Relaxed structures from a DFT study of interstitial H near the interface of amorphous HfO2 on amorphous In3GaZn2O8

They can include metastable forms and reference structures, such as a clean host or a free molecule. Learned potentials proposed many of the starting structures, and made any amorphous part.

A periodic cell (Ga20HHf80In60O320Zn40, charge -1), relaxed in HSE06:
521
Lattice="11 11 0 -11 11 0 0 0 26.6804" pbc="T T T"
O 4.309 5.832 0.333
In 1.744 9.373 0.334
O 4.346 16.789 0.317
In 1.717 20.245 0.267
O 5.121 11.023 0.544
O -5.982 11.056 0.53
Ga 0.827 4.076 0.727
O -7.511 8.304 0.714
O 3.491 8.357 0.742
Ga 0.828 15.108 0.755
In -1.346 12.815 0.942
O -0.495 16.417 0.928
In -1.355 1.814 0.955
O -0.481 5.395 0.958
O 0.454 7.803 0.974
Zn -5.955 12.902 1.106
Zn 5.009 12.891 1.126
O 0.396 18.804 1.122
O -3.965 5.32 1.423
Zn -4.088 7.411 1.428
Zn 6.901 7.402 1.431
O -3.974 16.318 1.424
O -3.626 9.681 1.487
O 7.432 9.664 1.481
O -2.134 7.372 1.577
O -2.145 18.357 1.59
In -1.393 9.405 1.789
In -1.392 20.402 1.792
O 0.608 2.595 1.913
O 1.944 5.08 1.941
In -9.088 11.95 1.916
O 0.593 13.653 1.945
O 0.699 21.228 1.904
In -6.12 9.541 1.957
In 4.858 9.543 1.991
O 0.709 10.253 1.953
In 1.898 12.018 2.034
O 1.947 16.095 1.972
In 3.643 6.567 2.114
In 3.663 17.553 2.093
Zn 7.205 11.438 2.238
Ga 0.704 6.483 2.316
Zn -3.792 11.449 2.266
In -2.105 5.283 2.361
O -7.45 13.172 2.44
Zn -5.093 15.147 2.412
Zn 5.928 15.141 2.421
In -2.112 16.274 2.354
Ga 0.729 17.48 2.405
O -1.773 11.419 2.477
O 9.229 11.417 2.484
O 3.584 13.201 2.512
O -4.575 13.304 2.518
O 6.446 13.298 2.501
O -1.828 3.217 2.781
O -5.62 7.644 2.76
O 5.376 7.643 2.777
O -1.843 14.22 2.788
O -7.88 10.424 2.919
O 3.122 10.438 2.963
Zn 3.002 3.852 3.243
O 2.071 7.386 3.223
Zn 3.025 14.875 3.3
O 2.116 18.383 3.262
O 4.594 5.06 3.435
O 4.618 16.068 3.438
O -0.503 6.026 3.634
O -5.233 10.738 3.558
O 5.784 10.733 3.562
In 1.529 9.271 3.716
O -0.502 16.969 3.663
In 1.532 20.276 3.691
Zn -6.796 11.868 3.846
O -0.755 9.124 3.888
Zn 4.234 11.87 3.882
O -0.752 20.106 3.887
In 0 3.356 3.994
Zn 7.755 13.437 3.966
Zn -3.254 13.452 3.97
In -0.007 14.4 4.006
O -3.107 5.642 4.247
O -3.103 16.642 4.25
O 0.643 1.29 4.321
O 0.664 12.31 4.305
In -1.065 11.146 4.508
In 9.928 11.124 4.521
In -5.24 6.592 4.659
In 5.755 6.588 4.661
In -1.774 7.409 4.656
In -1.777 18.398 4.664
O 1.844 3.998 4.75
O 1.842 15.014 4.783
O -3.734 8.111 4.876
O 7.266 8.106 4.886
O -2.995 11.698 4.95
O 8.004 11.691 4.958
In 6.624 9.949 5.326
In -4.379 9.955 5.315
O -7.548 12.318 5.511
O 3.46 12.324 5.535
O -1.194 3.698 5.639
O 3.804 6.914 5.662
O -9.17 9.307 5.744
O -3.94 14.109 5.69
O 7.062 14.103 5.685
O -1.2 14.693 5.656
O 3.817 17.914 5.679
O 1.829 9.297 5.759
Ga -2.911 4.662 5.851
Ga -2.914 15.665 5.859
In 2.588 5.261 6.21
In 2.595 16.276 6.24
O -6.273 9.712 6.325
O 4.725 9.71 6.331
In -9.489 12.109 6.255
In 1.516 12.126 6.259
O -4.693 5.521 6.351
O -4.694 16.526 6.353
O -1.117 7.914 6.549
Ga -7.665 8.477 6.513
Ga 3.337 8.469 6.522
O -0.361 11.033 6.522
O 10.631 11.014 6.534
O -1.108 18.904 6.552
Ga -6.757 11.407 6.913
Ga 4.243 11.401 6.936
Zn -5.502 14.602 6.872
Zn 5.503 14.601 6.877
Zn 0.288 9.167 6.971
In -3.388 12.433 6.952
In 7.612 12.431 6.955
Zn 0.3 20.157 6.976
O -3.579 10.369 7.204
O 7.423 10.367 7.211
O -5.448 12.576 7.399
O 5.555 12.575 7.409
O 3.826 4.267 7.489
O -2.2 5.297 7.461
O 1.013 5.502 7.483
O 3.83 15.264 7.504
O -2.203 16.301 7.469
O 1.01 16.505 7.501
In -0.432 3.962 7.66
In -0.435 14.966 7.674
O 0.837 2.237 7.918
Ga -1.862 7.031 7.936
O -8.278 11.278 7.915
O 2.716 11.278 7.926
O 0.838 13.242 7.927
Ga -1.86 18.034 7.944
O -1.929 2.303 8.069
O -1.932 13.305 8.074
Zn -4.644 6.05 8.17
Zn -4.637 17.05 8.175
O 2.807 19.104 8.245
O 2.815 8.1 8.253
In -0.709 11.572 8.567
In 10.291 11.565 8.568
O -3.471 7.548 8.737
O 7.53 7.55 8.742
O -4.673 15.08 8.81
O 6.328 15.079 8.814
O 0.46 9.756 8.86
O 0.467 20.75 8.867
Zn 1.468 6.712 8.973
Zn 1.466 17.715 8.989
In -3.979 9.652 9.082
In 7.023 9.654 9.09
O -0.6 7.009 9.283
O -0.603 18.01 9.295
Zn -5.584 12.319 9.413
Zn 5.422 12.322 9.424
Zn -8.877 12.917 9.354
Zn 2.125 12.916 9.363
In 4.297 4.46 9.535
In -8.392 9.775 9.524
In 2.598 9.771 9.532
In 4.301 15.459 9.549
O -5.99 10.387 9.573
O 5.014 10.389 9.575
In -2.982 3.352 9.744
O -1.977 10.035 9.732
O 9.028 10.031 9.739
O -3.718 12.255 9.73
O 7.289 12.25 9.73
O -0.97 4.223 9.787
O -5.74 6.414 9.829
O 5.263 6.411 9.833
In -2.988 14.353 9.752
O -0.974 15.225 9.796
O 3.978 13.448 9.893
O -7.023 13.451 9.883
O 2.653 5.644 10.242
Ga -0.513 8.79 10.252
O 2.654 16.643 10.253
Ga -0.508 19.789 10.261
O -0.582 1.185 10.518
O -0.586 12.188 10.521
O 1.314 8.028 10.7
O -8.69 11.434 10.739
O 2.306 11.433 10.748
O 1.316 19.018 10.713
Ga -1.209 5.892 10.77
Ga -1.21 16.892 10.783
In -4.004 7.043 10.983
In 6.995 7.042 10.991
In 3.769 7.165 11.136
In 3.767 18.169 11.136
O 1.641 2.949 11.176
O -2.999 5.257 11.161
O -4.365 9.059 11.153
O 6.636 9.059 11.158
O 1.64 13.951 11.188
O -3.001 16.256 11.169
O -1.847 7.65 11.318
In -2.488 11.572 11.25
In 8.518 11.573 11.253
O -1.849 18.649 11.33
O -7.435 9.136 11.533
O 3.566 9.133 11.529
Ga -5.844 10.12 11.537
Ga 5.155 10.117 11.538
In -0.395 3.016 11.58
In -0.399 14.016 11.585
O -2.489 2.697 11.764
Zn -10.248 11.369 11.845
Zn 0.746 11.372 11.849
O -2.493 13.696 11.771
In -7.445 12.908 11.918
In 3.554 12.909 11.926
O 4.038 4.054 12.108
In 2.026 4.767 12.097
O -0.212 9.675 12.077
O 4.036 15.056 12.112
In 2.023 15.77 12.11
O -0.207 20.673 12.084
O -0.133 5.221 12.155
O -5.584 11.875 12.219
O 5.416 11.871 12.222
O -0.134 16.221 12.17
O -5.601 6.74 12.544
O 5.4 6.739 12.55
In 1.309 8.309 12.773
In 1.31 19.307 12.786
Zn -2.964 4.199 12.9
Zn -2.961 15.198 12.911
O -2.948 10.688 13.024
O 8.057 10.689 13.027
O 2.59 6.58 13.146
In -1.888 8.786 13.076
In -1.889 19.786 13.085
O -0.18 1.5 13.152
O -0.178 12.506 13.161
O 2.593 17.583 13.167
Ga 4.966 5.085 13.274
Ga 4.965 16.089 13.273
O -8.387 11.995 13.555
O 2.618 12.005 13.566
O 5.202 9.846 13.67
O -5.799 9.85 13.666
O -0.31 7.477 13.847
O -4.615 15.088 13.804
O 6.383 15.088 13.797
O 1.222 3.913 13.932
O -0.311 18.48 13.86
Zn -5.133 8.043 13.979
Zn 5.863 8.038 13.991
O 1.227 14.925 13.956
O -3.275 7.732 14.093
O 7.724 7.737 14.106
Hf -4.642 11.412 14.212
Hf 6.356 11.407 14.215
Zn -7.627 10.362 14.329
Zn 3.371 10.364 14.329
O -1.807 4.576 14.407
Hf -0.036 5.564 14.355
O -1.807 15.585 14.42
Hf -0.035 16.57 14.377
O 2.238 8.765 14.618
O 2.232 19.761 14.645
Hf 1.189 2.019 14.68
Zn -1.207 11.725 14.713
Zn 9.786 11.727 14.698
Hf 1.19 13.022 14.689
O 4.313 5.298 15.006
O 4.313 16.299 15.008
O -5.789 12.923 15.097
O 5.211 12.92 15.097
Hf 3.118 6.998 15.333
Hf 3.129 17.995 15.347
O -10.51 10.943 15.386
O 0.5 10.947 15.392
O -2.927 11.459 15.389
O 8.071 11.454 15.388
Zn -2.711 6.722 15.574
Zn -2.717 17.721 15.584
O -0.555 2.433 15.658
O -6.111 7.976 15.671
O 4.883 7.971 15.683
O -0.553 13.438 15.67
O 1.479 5.887 15.789
Hf -5.183 14.899 15.78
Hf 5.823 14.896 15.773
O 1.479 16.914 15.821
O -0.994 5.946 16.235
O -5.137 10.762 16.179
O 5.864 10.762 16.188
O -8.538 13.371 16.223
O 2.465 13.372 16.231
O -7.882 10.716 16.283
O 3.128 10.706 16.288
O -0.999 16.951 16.253
Hf -1.742 3.86 16.432
O -4.05 5.452 16.38
O -3.518 13.812 16.391
O 7.483 13.809 16.386
Hf -1.744 14.863 16.446
O -4.056 16.454 16.392
Hf -9.629 9.735 16.675
Hf 1.377 9.732 16.688
Hf -6.655 12.207 16.849
Hf 4.338 12.212 16.847
O -3.358 7.941 17.061
O 7.631 7.942 17.072
O 2.435 7.819 17.204
Hf -5.186 8.935 17.201
Hf 5.798 8.934 17.213
Hf -3.213 11.925 17.321
Hf 7.78 11.92 17.317
O -6.345 14.388 17.341
O 4.663 14.396 17.338
O 2.482 18.833 17.259
O -0.212 8.29 17.371
O -0.21 19.292 17.383
O 0.143 4.112 17.587
Hf 0.65 6.417 17.614
O 0.138 15.124 17.598
O -1.53 10.697 17.667
O 9.463 10.69 17.667
Hf 0.641 17.418 17.651
Hf 2.024 3.316 17.902
Hf 2.017 14.322 17.908
O -1.753 2.088 18.233
O -2.357 4.668 18.206
O -1.754 13.091 18.244
O -2.363 15.665 18.221
Hf -3.914 6.028 18.346
Hf -1.951 8.819 18.345
O -5.052 12.273 18.324
O 5.939 12.274 18.32
Hf -1.964 19.815 18.349
O -5.69 7.394 18.427
Hf -3.917 17.024 18.358
O 5.313 7.404 18.458
O -6.504 9.901 18.52
O 4.492 9.904 18.547
O -3.778 10.027 18.522
O 7.215 10.03 18.531
O -9.711 10.675 18.466
O 1.302 10.683 18.472
O 2.19 5.187 18.689
O -7.635 12.886 18.676
O 3.365 12.899 18.679
O 2.182 16.19 18.709
O 0.902 2.136 19.114
O 0.898 13.146 19.111
Hf -0.512 0.573 19.221
Hf -0.505 11.575 19.231
O -5.022 15.804 19.318
O 5.988 15.81 19.321
Hf -0.94 3.687 19.426
Hf -7.379 8.153 19.392
Hf 5.239 14.002 19.443
Hf -0.942 14.685 19.446
O -0.298 5.901 19.486
O -2.654 7.199 19.495
Hf 3.665 8.171 19.485
Hf -5.757 13.993 19.459
O -0.314 16.886 19.509
O -2.65 18.196 19.506
O 1.561 7.748 19.774
O 1.506 18.729 19.75
O -0.943 9.492 19.971
Hf -5.1 10.695 20.035
Hf 5.892 10.713 20.042
O -0.981 20.501 19.994
Hf -8.497 11.677 20.085
Hf 2.5 11.695 20.1
O -4.17 13.447 20.52
O 6.826 13.433 20.5
Hf 1.548 5.794 20.614
Hf 1.531 16.784 20.641
O -1.166 1.948 20.69
O -2.281 4.508 20.719
O 3.654 6.536 20.668
O -8.283 9.718 20.74
O -6.481 12.035 20.72
O 4.516 12.051 20.728
O -1.156 12.95 20.703
O -2.288 15.506 20.737
O 3.632 17.572 20.651
O 2.721 9.747 20.802
O -5.932 9.028 20.895
O 5.057 9.042 20.94
O 0.488 3.996 21.01
O -10.359 11.192 20.993
O 0.65 11.21 20.994
O 0.486 15.005 21.036
Hf -1.688 6.351 21.128
O 4.305 14.708 21.14
Hf 0.722 9.1 21.226
O -6.679 14.683 21.173
Hf -1.699 17.345 21.151
Hf 0.707 20.079 21.192
O -3.686 10.637 21.398
O 7.315 10.642 21.392
O -8.689 12.923 21.71
O 2.296 12.955 21.71
O 0.114 6.987 21.865
O 0.11 17.986 21.881
Hf -3.517 14.495 22.011
Hf 7.489 14.483 21.982
Hf 0.33 2.144 22.062
O -2.919 7.628 22.103
Hf 0.313 13.14 22.112
O -2.963 18.608 22.104
Hf 4.411 16.509 22.222
Hf 4.375 5.492 22.271
O -4.566 5.222 22.375
O -4.599 16.207 22.407
O 2.242 5.583 22.505
O 2.27 16.655 22.533
Hf -7.094 9.141 22.593
Hf 3.887 9.164 22.667
Hf -2.761 9.548 22.679
Hf 8.205 9.522 22.669
O -0.766 9.553 22.706
Hf -6.836 13.143 22.663
Hf 4.146 13.171 22.657
O 1.964 19.57 22.822
O -0.78 20.395 22.792
O 1.964 8.537 22.884
O -2.1 5.365 23.069
O -6.764 11.028 23.111
O 4.174 11.082 23.14
O -2.151 16.366 23.085
O -2.125 2.601 23.262
O -6.179 7.387 23.261
O 4.806 7.379 23.278
O -4.798 13.35 23.27
O 6.192 13.374 23.25
O -2.095 13.613 23.267
O 4.057 15.081 23.626
O 0.605 0.652 23.712
O 4.032 4.035 23.667
O 0.609 11.705 23.748
O 0.415 3.203 23.803
Hf -3.701 6.582 23.788
Hf 1.252 6.775 23.816
O 0.423 14.274 23.822
Hf -3.751 17.593 23.808
Hf 1.353 17.874 23.826
O 8.614 10.909 24.247
O -3.645 8.625 24.294
O 7.271 8.656 24.264
O -2.354 10.903 24.29
O -7.793 12.791 24.548
O 3.212 12.888 24.544
Hf -1.27 15.213 24.546
Hf -1.29 4.176 24.556
Hf -0.425 10.175 24.709
Hf -3.437 12.684 24.672
Hf 7.533 12.697 24.663
Hf -0.49 21.243 24.686
O -0.021 8.123 24.808
O -7.245 9.203 24.838
O 3.873 9.264 24.858
O -4.845 11.182 24.945
O 6.127 11.222 24.941
O -0.073 16.927 24.909
O 0.031 5.664 25.029
O -5.223 5.816 24.992
O 5.74 5.813 25.012
O 2.799 6.367 25.021
O 2.822 17.332 25.036
Hf 1.177 1.882 25.249
O 0.589 19.51 25.244
H 1.483 9.745 25.336
Hf -6.858 11.11 25.264
Hf 4.133 11.195 25.305
Hf 1.18 12.906 25.304
O -2.974 3.476 25.5
O -2.575 6.165 25.465
O -2.968 14.507 25.463
O -2.597 17.263 25.491
Hf 3.837 4.388 25.625
Hf -6.485 7.401 25.585
Hf 4.487 7.429 25.597
Hf 3.845 15.351 25.592
Hf -3.661 9.898 26.08
Hf 7.279 9.902 26.085
O -0.142 0.553 26.189
O -0.409 3.091 26.215
O -0.143 11.595 26.216
O -0.414 14.149 26.224
O -1.713 20.15 26.218
O 2.166 3.501 26.266
Zn -4.238 4.688 26.301
Hf -0.98 7.073 26.296
O -1.665 9.228 26.313
O 2.135 14.597 26.251
Zn -4.226 15.697 26.295
O 5.242 14.195 26.422
Hf -0.982 18.12 26.364
O -4.935 8.311 26.543
O -8.62 11.289 26.5
O -5.759 14.252 26.453
O 6.067 8.29 26.561
O 7.962 11.949 26.632
O -3.064 11.985 26.648
O 2.502 11.62 26.657
